Relaxed structures: amorphous Nb37W36La20Si7 oxide

A learned potential made each cell by melting and quenching, and DFT then relaxed it at 0 K.

A cell of the glass, with its volume free (La6Nb10O68Si2W10), relaxed in r2SCAN+rVV10:
96
Lattice="11.6799 0 0 0 11.6799 0 0 0 11.6799" pbc="T T T"
O 7.562 1.278 0.134
O 7.717 6.916 0.13
W 6.663 8.438 0.064
Si 11.411 7.257 0.449
O 9.895 2.377 0.604
O 8.441 4.439 0.66
O 11.125 8.837 0.844
O 1.134 6.699 0.882
Si 8.65 5.983 1.052
O 10.197 6.396 1.09
O 2.706 10.845 1.09
O 3.314 2.78 1.258
O 9.19 11.386 1.307
W 3.271 0.887 1.392
La 2.581 5.13 1.601
Nb 8.716 1.47 1.738
O 6.402 8.418 1.848
O 4.086 7.052 2.041
La 11.559 10.718 2.174
O 0.524 3.858 2.424
O 5.859 4.075 2.358
O 1.52 1.09 2.453
O 8.063 6.027 2.597
O 4.331 0.765 2.831
O 7.114 0.887 2.819
O 10.497 1.28 3.012
O 8.524 3.047 3.049
W 0.352 2.29 3.208
W 7.337 4.405 3.181
W 4.876 8.12 3.213
O 4.95 9.984 3.157
O 9.962 9.631 3.686
Nb 5.909 11.58 3.811
O 3.036 4.69 3.907
O 1.328 9.883 3.859
O 5.913 7.24 4.307
O 3.391 8.297 4.335
O 7.327 10.247 4.305
O 0.773 2.401 4.871
O 6.977 4.58 4.896
O 8.579 7.64 5.022
W 8.769 9.368 4.959
W 2.269 9.515 5.317
O 5.694 0.556 5.444
O 3.38 10.823 5.618
W 3.27 4.482 5.663
O 3.95 2.886 6.08
O 4.272 5.839 6.32
O 9.742 10.089 6.377
O 1.724 4.583 6.484
La 6.784 6.377 6.478
O 0.923 10.07 6.493
O 2.463 8.023 6.602
O 7.28 9.209 6.778
La 4.16 0.858 7.351
O 11.453 7.736 7.462
Nb 11.112 9.467 7.593
O 8.709 6.655 7.686
O 5.241 7.781 7.867
O 6.56 4.53 8.044
W 3.459 7.397 8.004
O 11.145 5.275 8.235
O 6.094 1.665 8.336
W 6.635 9.553 8.403
O 5.027 10.386 8.471
O 2.952 5.851 8.656
La 1.265 4.003 8.837
Nb 10.109 6.626 8.807
O 0.409 1.649 8.891
O 9.774 8.922 8.999
O 3.284 2.457 9.079
Nb 6.728 3.145 9.154
O 0.192 10.257 9.191
O 7.522 10.935 9.151
O 2.632 11.449 9.24
O 2.959 8.495 9.291
O 8.591 2.878 9.599
O 7.015 8.342 9.666
Nb 1.047 0.399 9.994
O 9.335 5.567 10.216
O 9.716 11.441 10.273
O 11.175 7.569 10.512
O 5.525 3.394 10.632
O 11.445 3.901 10.673
Nb 10.564 9.614 10.695
Nb 3.717 2.806 10.837
La 3.878 10.149 10.76
Nb 9.675 3.774 10.888
O 2.742 4.338 10.943
Nb 8.093 11.298 11.095
O 1.963 1.421 11.327
O 5.034 7.974 11.298
O 8.689 9.401 11.438
O 6.309 10.303 11.484
O 0.134 10.993 11.484
O 4.422 0.832 11.63

A cell of the glass, with its volume free (La5Nb11O69Si2W10), relaxed in r2SCAN+rVV10:
97
Lattice="11.5797 0 0 0 11.5797 0 0 0 11.5797" pbc="T T T"
La 2.528 10.234 0.228
Nb 4.98 5.372 0.295
O 6.892 5.779 0.412
O 8.631 9.375 0.577
W 1.587 6.211 0.75
O 3.005 5.101 0.909
Nb 8.326 7.105 0.91
O 0.086 10.422 0.932
O 2.014 7.898 0.958
O 4.73 9.534 1.062
O 3.5 0.599 1.322
La 8.078 3.602 1.298
O 10.303 7.784 1.407
Nb 10.264 9.755 1.737
O 9.114 5.711 1.813
O 4.765 6.876 1.782
O 5.508 4.168 2.019
O 0.35 5.719 1.967
O 7.154 7.899 2.207
W 5.339 8.474 2.318
O 7.143 1.534 2.499
O 9.246 11.207 2.63
O 2.393 10.282 2.811
O 9.798 3.088 2.919
W 3.025 0.347 3.003
O 6.477 10.306 3.092
Nb 10.877 6.955 3.162
W 7.625 0.07 3.331
O 3.718 2.433 3.338
O 1.349 1.077 3.41
O 10.935 9.09 3.411
W 4.865 3.739 3.676
O 4.436 8.637 3.819
O 0.946 7.317 3.933
O 9.093 7.358 4.033
O 6.506 5.748 4.239
O 4.282 0.092 4.258
O 0.913 3.552 4.332
O 10.602 5.388 4.257
W 10.633 3.562 4.39
O 6.074 3.002 4.634
O 3.578 4.619 4.762
Si 0.701 0.875 4.906
O 10.825 1.584 4.973
W 7.602 6.925 4.971
O 7.823 0.384 5.072
Nb 0.807 8.961 5.07
O 0.618 10.896 5.223
O 6.769 8.435 5.267
W 2.365 3.505 5.742
La 4.953 9.983 5.74
O 9.523 3.572 5.807
O 1.715 1.703 5.885
O 2.467 8.883 6.054
O 11.261 8.312 6.192
O 8.085 6.362 6.608
O 1.401 4.629 6.65
La 9.2 1.519 6.822
O 3.518 2.994 6.996
O 3.671 10.552 7.651
O 6.241 10.855 7.702
O 10.86 0.189 7.767
O 4.918 8.318 7.763
O 4.481 5.169 7.88
Nb 2.468 9.014 8.058
O 8.553 8.677 8.434
O 2.58 7.167 8.464
O 0.815 9.636 8.471
Nb 8.255 6.793 8.58
O 5.828 2.273 8.717
O 10.694 3.003 8.652
La 0.307 5.018 8.744
Nb 4.568 6.699 8.733
O 9.639 5.692 8.823
O 6.553 6.285 9.036
Nb 5.151 10.183 9.004
O 8.398 1.979 9.06
Nb 3.834 3.182 9.067
O 2.302 4.134 9.39
W 11.342 11.153 9.395
O 3.336 1.626 9.589
O 3.425 9.384 9.799
W 6.731 1.282 9.884
Si 9.817 2.414 9.869
O 7.928 11.306 10.046
O 6.406 9.106 10.065
O 10.298 9.853 10.087
Nb 8.277 9.471 10.187
O 1.318 11.468 10.169
O 5.361 0.054 10.257
O 10.478 0.971 10.315
O 8.534 7.375 10.61
O 4.85 3.996 10.692
O 4.369 6.676 10.676
O 0.758 6.106 10.787
O 9.48 3.311 11.142
O 6.815 2.161 11.372

A cell of the glass, with its volume free (La6Nb10O71Si2W11), relaxed in r2SCAN+rVV10:
100
Lattice="11.7186 0 0 0 11.7186 0 0 0 11.7186" pbc="T T T"
O 7.335 2.612 0.02
W 3.169 4.887 0.106
O 3.147 3.116 0.231
O 2.94 9.004 0.339
O 9.659 0.576 0.475
O 1.686 5.581 0.737
O 0.545 1.38 0.789
O 10.003 2.892 1.044
O 7.442 6.669 1.034
La 11.63 10.644 0.99
O 4.488 5.503 1.075
Nb 2.759 1.343 1.324
O 7.448 11.714 1.32
O 9.342 9.636 1.414
O 2.277 11.292 1.785
Nb 8.624 1.762 1.855
O 10.526 5.299 2.013
O 4.49 1.223 2.054
O 4.728 10.302 2.115
W 2.9 9.378 2.221
O 1.172 8.999 2.275
Nb 5.865 11.69 2.528
O 2.103 2.476 2.63
O 3.687 7.862 2.745
La 11.696 2.976 2.764
La 5.656 6.644 2.757
O 6.927 1.975 2.943
O 6.962 8.764 2.886
W 8.705 8.916 2.929
O 8.647 3.695 2.966
O 9.659 1.272 3.201
O 5.339 4.273 3.314
W 9.422 5.38 3.41
O 9.446 7.302 3.378
O 11.505 11.238 3.38
Nb 6.803 3.629 4.012
O 7.584 5.545 3.982
O 2.744 9.979 4.133
O 6.316 11.4 4.234
O 9.015 9.993 4.26
O 10.464 4.863 4.74
O 0.176 8.697 4.769
O 0.093 1.949 4.904
W 11.495 0.212 5.001
O 5.29 6.48 5.224
O 2.723 7.649 5.416
W 1.663 9.216 5.423
O 6.452 3.282 5.843
O 4.939 9.16 5.899
O 1.155 11.126 5.882
La 7.765 10.997 6.152
O 10.208 11.521 6.178
W 4.419 7.56 6.285
O 7.975 1.368 6.666
O 8.728 3.996 6.688
O 0.284 6.108 6.657
O 9.266 7.056 6.727
Si 7.599 2.874 6.995
Nb 10.441 4.824 7.053
O 1.455 8.981 7.278
O 11.343 3.458 7.53
O 3.152 6.775 7.728
Nb 1.154 6.92 8.045
O 5.375 7.54 7.97
O 9.37 9.448 7.957
O 6.634 10.296 8.081
O 2.266 11.566 8.308
W 9.419 7.668 8.363
La 11.564 10.458 8.474
O 7.204 2.983 8.595
O 10.003 5.718 8.714
O 11.305 8.004 8.77
O 7.6 7.628 8.934
O 2.581 2.539 9
O 0.984 5.72 9.335
Nb 6.327 9.121 9.368
Nb 4.103 7.307 9.472
W 2.074 1.015 9.596
O 4.476 9.245 9.62
O 0.18 1.036 9.769
O 2.269 7.957 9.782
O 9.511 2.685 10.009
O 7.869 0.38 10.072
O 6.672 4.951 10.18
O 3.605 5.554 10.174
W 7.854 3.497 10.306
O 1.146 10.325 10.525
O 9.959 10.391 10.529
O 5.711 7.29 10.569
O 9.28 7.413 10.575
Nb 7.615 6.523 10.959
Si 1.684 8.867 11.005
O 7.202 9.653 11.019
O 3.031 0.698 11.123
O 0.231 3.719 11.074
O 8.866 4.912 11.097
Nb 11.037 2.227 11.167
La 11.191 6.072 11.159
W 8.471 11.045 11.269
O 0.385 8.185 11.661

A cell of the glass, with its volume free (La5Nb11O69Si2W10), relaxed in r2SCAN+rVV10:
97
Lattice="11.5201 0 0 0 11.5201 0 0 0 11.5201" pbc="T T T"
O 11.219 0.227 0.039
O 9.912 5.858 0.001
O 6.968 3.911 0.228
O 1.781 5.086 0.228
O 8.721 10.252 0.355
O 2.359 10.419 0.373
W 9.534 0.289 0.598
W 10.464 7.369 0.682
Nb 2.9 3.623 0.757
La 6.825 8.833 0.754
O 6.092 6.493 0.947
O 10.631 2.931 0.954
W 5.726 4.744 1.122
W 2.46 6.851 1.308
O 4.808 9.666 1.298
O 0.545 7.114 1.569
O 9.125 7.923 1.674
O 4.532 3.309 1.865
W 3.249 10.358 1.897
O 3.518 5.644 2.086
O 3.614 0.546 2.196
O 6.813 10.996 2.198
O 2.925 8.277 2.266
O 9.528 0.658 2.385
O 1.869 3.109 2.366
Nb 11.472 2.879 2.523
O 6.628 4.549 2.812
O 11.382 4.701 3.196
O 1.811 10.29 3.164
O 0.39 1.107 3.299
W 6.38 11.045 3.877
La 3.638 2.346 3.952
O 4.643 10.351 3.972
O 10.198 2.682 4.097
O 5.758 1.327 4.199
O 6.234 6.762 4.208
O 9.593 10.3 4.207
Nb 10.385 0.579 4.286
O 7.084 9.394 4.398
O 0.181 8.531 4.501
O 8.823 5.141 4.567
Si 1.261 9.767 4.569
Nb 6.649 4.854 4.683
O 7.921 0.51 4.775
O 5.025 4.208 4.93
Nb 10.491 4.6 4.852
O 0.256 10.894 5.233
Nb 10.204 9.147 5.536
O 7.39 3.108 5.619
O 11.481 6.086 5.557
Nb 6.761 7.879 5.561
O 2.485 9.382 5.555
O 3.258 0.514 5.65
O 8.785 7.954 5.746
W 6.816 1.449 6.025
O 2.672 3.074 6.013
Nb 4.005 10.468 5.999
O 10.095 1.083 6.131
O 5.893 11.182 6.075
O 5.113 8.569 6.22
O 7.1 5.99 6.429
O 11.15 3.632 6.529
O 5.228 2.103 6.777
Si 11.398 6.548 7.115
O 9.87 10.256 7.133
O 11.145 8.172 7.209
O 7.74 0.969 7.541
W 3.573 2.662 7.5
O 9.949 5.825 7.527
O 6.942 8.122 7.704
Nb 9.647 0.729 7.914
Nb 8.261 6.502 8.039
O 4.126 10.081 7.984
O 1.068 6.124 8.056
W 11.505 3.161 8.243
O 0.098 1.277 8.441
O 1.782 3.324 8.387
O 4.212 4.078 8.361
W 5.253 8.66 8.377
O 3.214 1.208 8.485
O 9.556 2.568 8.536
O 4.295 7.233 8.633
Nb 10.508 9.31 8.886
O 9.124 7.906 9.008
O 0.705 9.798 9.106
O 7.763 5.368 9.297
O 9.672 10.996 9.385
La 2.723 5.572 9.476
O 11.2 4.191 9.643
O 5.893 9.072 9.981
La 1.707 0.231 10.076
La 9.054 3.747 10.66
O 10.747 8.516 10.865
O 8.586 1.485 11.212
O 2.47 2.286 11.165
O 3.054 7.325 11.243
O 4.372 4.605 11.282

A cell of the glass, with its volume free (La6Nb10O68Si2W10), relaxed in r2SCAN+rVV10:
96
Lattice="11.5024 0 0 0 11.5024 0 0 0 11.5024" pbc="T T T"
O 9.584 5.711 0.109
O 8.441 8.149 0.196
O 5.423 7.898 0.269
Nb 4.409 6.372 0.376
Nb 1.442 7.204 0.558
O 4.595 4.334 0.739
O 8.51 10.852 0.668
O 7.258 4.889 1.143
O 11.085 7.773 1.275
O 3.093 7.429 1.452
O 0.921 5.634 1.56
Nb 10.512 5.473 1.745
O 3.695 10.35 1.753
O 10.22 3.659 2.083
O 5.213 6.247 2.216
O 6.347 2.733 2.286
W 8.106 10.656 2.422
O 6.425 11.497 2.401
O 8.705 1.26 2.5
O 7.503 8.999 2.487
W 5.896 4.488 2.572
La 5.194 8.704 2.667
O 3.188 1.523 2.843
O 11.459 1.106 3.003
O 1.193 10.498 3.044
W 2.824 11.195 3.02
O 9.744 6.174 3.194
O 9.808 10.316 3.171
Nb 10.053 2.233 3.411
O 4.281 3.96 3.401
Nb 6.977 1.482 3.841
O 6.891 4.917 3.92
Si 3.828 2.526 4.019
O 3.286 7.972 4.135
Nb 11.095 11.137 4.4
O 7.69 11.44 4.44
O 8.306 2.759 4.468
O 3.562 10.721 4.537
O 5.183 1.812 4.59
O 11.102 3.571 4.589
O 6.056 9.094 4.835
O 2.555 2.783 4.98
O 10.249 1.089 5.11
O 2.534 5.491 5.148
La 9.059 5.101 5.175
O 5.183 6.466 5.382
Nb 1.177 4.09 5.479
O 0.048 5.836 5.643
W 3.439 7.035 5.598
O 7.954 7.131 5.587
O 0.852 10.715 5.688
O 9.595 10.139 5.768
Nb 6.413 7.898 6.105
O 1.752 7.752 6.465
Si 0.371 6.956 6.762
O 4.202 8.376 6.753
O 10.595 7.966 6.882
La 2.734 10.171 6.968
O 1.127 3.615 7.186
W 9.374 9.305 7.266
O 6.014 4.128 7.382
O 9.493 5.125 7.465
O 7.576 8.994 7.514
O 3.563 5.73 7.598
O 4.814 0.118 7.744
O 6.117 6.795 7.913
O 0.399 6.195 8.191
W 5.139 5.269 8.324
O 0.849 9.581 8.529
O 9.708 10.53 8.468
Nb 10.12 5.632 9.054
O 7.206 0.447 9.336
O 4.147 3.801 9.321
La 1.735 4.49 9.3
O 9.44 7.605 9.356
W 5.501 11.468 9.361
O 2.899 10.868 9.492
O 10.991 4.191 9.72
O 8.089 5.214 9.663
O 5.559 9.746 9.758
La 6.933 7.818 9.91
W 1.294 10.341 10.062
O 5.399 5.898 10.169
O 0.388 0.369 10.33
La 9.48 0.481 10.467
O 0.136 6.912 10.538
O 6.43 3.236 10.633
O 4.749 1.056 10.675
O 10.63 9.69 10.792
O 2.697 6.195 10.852
Nb 4.256 2.914 10.969
O 2.483 2.877 11.062
W 7.881 4.118 11.099
O 9.037 2.777 11.151
W 10.124 8.033 11.17
O 1.642 9.111 11.394

A cell of the glass, with its volume free (La6Nb10O68Si2W10), relaxed in r2SCAN+rVV10:
96
Lattice="11.3928 0 0 0 11.3928 0 0 0 11.3928" pbc="T T T"
O 4.323 1.753 0.031
O 11.232 8.059 0.027
O 1.485 0.357 0.492
Nb 0.992 6.655 0.547
O 2.794 6.084 0.639
Nb 0.691 9.918 0.575
O 5.034 10.05 0.611
O 7.173 4.996 0.73
O 6.765 0.865 0.823
Nb 6.816 10.31 0.796
W 7.891 6.75 0.865
O 2.05 8.761 0.917
O 10.082 9.999 0.888
O 11.33 5.237 0.993
O 6.796 8.111 1.235
La 3.206 3.599 1.337
O 0.819 2.764 1.381
O 9.948 1.085 2.067
O 9.034 6.694 2.192
W 1.006 1.243 2.318
O 4.194 7.752 2.366
O 7.953 10.214 2.362
O 0.422 10.731 2.493
O 9.503 3.624 2.613
W 9.7 10.72 2.581
O 1.248 6.807 2.673
O 2.671 1.466 2.838
O 3.699 4.992 3.092
W 3.071 6.68 3.214
La 10.764 5.452 3.434
O 0.133 1.709 3.855
Nb 9.526 2.386 3.878
O 8.846 0.435 4.094
O 9.972 9.699 4.08
O 7.684 2.725 4.478
O 1.336 4.522 4.876
O 3.118 7.139 4.868
O 9.937 6.966 5.05
O 10.301 3.578 5.193
O 5.063 1.831 5.276
O 0.837 8.509 5.258
O 7.544 9.272 5.703
Nb 8.996 10.653 5.651
W 6.43 2.861 5.838
O 5.792 4.434 5.751
O 10.517 0.386 6.143
O 5.346 7.769 6.122
W 10.985 7.832 6.202
La 3.269 0.576 6.274
Nb 0.592 3.763 6.302
O 1.354 2.061 6.435
O 7.805 0.44 6.486
O 0.185 6.055 6.829
O 9.916 9.241 6.837
O 8.163 3.44 6.957
O 5.208 10.971 7.107
Si 4.137 7.857 7.244
W 6.805 8.422 7.179
O 3.099 9.126 7.184
O 1.319 10.997 7.524
O 3.268 6.501 7.55
O 6.143 2.215 7.676
O 7.953 7.226 7.658
W 11.261 0.894 7.785
O 10.661 2.633 7.864
O 1.398 4.383 8.039
Nb 6.575 0.243 8.067
O 0.446 8.042 8.087
Nb 1.52 6.311 8.322
O 7.423 9.832 8.272
O 3.44 1.555 8.448
O 5.246 8.236 8.442
W 7.88 3.144 8.695
O 10.135 11.323 8.709
O 6.565 4.667 8.76
Nb 1.973 9.558 8.79
O 8.175 1.409 8.988
O 0.896 1.372 9.403
O 2.451 7.864 9.574
La 9.645 9.044 9.582
O 9.086 4.003 9.688
O 5.832 0.427 9.81
O 3.047 10.624 9.826
O 0.825 5.866 10.036
O 0.491 10.012 10.031
Nb 2.737 1.335 10.072
La 0.05 3.583 10.228
O 6.604 2.893 10.496
W 6.117 4.911 10.503
O 6.095 6.695 10.538
O 2.272 3.078 10.645
O 4.463 4.533 10.829
O 8.812 7.093 10.807
O 7.798 9.855 10.77
Si 5.883 1.508 11.025
La 4.216 8.066 11.325
